Relaxed crystal structures

Cs6GaSb3 (P21/m), relaxed in PBE:
{"group": "P2_1/m", "cell": {"a": 11.217, "b": 6.58, "c": 12.984, "beta": 101.37}, "sites": [["Cs", "2e", 0.0407, 0.25, 0.0784], ["Cs", "2e", 0.0608, 0.25, 0.4554], ["Cs", "2e", 0.3626, 0.25, 0.9776], ["Cs", "2e", 0.3726, 0.25, 0.321], ["Cs", "2e", 0.416, 0.25, 0.6315], ["Cs", "2e", 0.7569, 0.25, 0.2266], ["Ga", "2e", 0.8224, 0.25, 0.7207], ["Sb", "2e", 0.0636, 0.25, 0.7694], ["Sb", "2e", 0.6893, 0.25, 0.8748], ["Sb", "2e", 0.7151, 0.25, 0.5172]]}

ZrCoSb (F-43m), relaxed in PBE:
{"group": "F-43m", "cell": {"a": 6.098}, "sites": [["Zr", "4a", 0, 0, 0], ["Sb", "4b", 0.5, 0.5, 0.5], ["Co", "4c", 0.25, 0.25, 0.25]]}

ScTaCo2Sb2 (R3m), relaxed in PBE:
{"group": "R3m", "cell": {"a": 4.25, "c": 20.825}, "sites": [["Sc", "3a", 0, 0, 0], ["Ta", "3a", 0, 0, 0.5026], ["Co", "3a", 0, 0, 0.1308], ["Co", "3a", 0, 0, 0.6205], ["Sb", "3a", 0, 0, 0.2524], ["Sb", "3a", 0, 0, 0.7505]]}

K2NaAlSb2 (Ibam), relaxed in PBE:
{"group": "Ibam", "cell": {"a": 7.13, "b": 15.977, "c": 7.019}, "sites": [["Al", "4a", 0, 0, 0.25], ["Na", "4b", 0.5, 0, 0.25], ["Sb", "8j", 0.205, 0.0986, 0], ["K", "8j", 0.7369, 0.1716, 0]]}
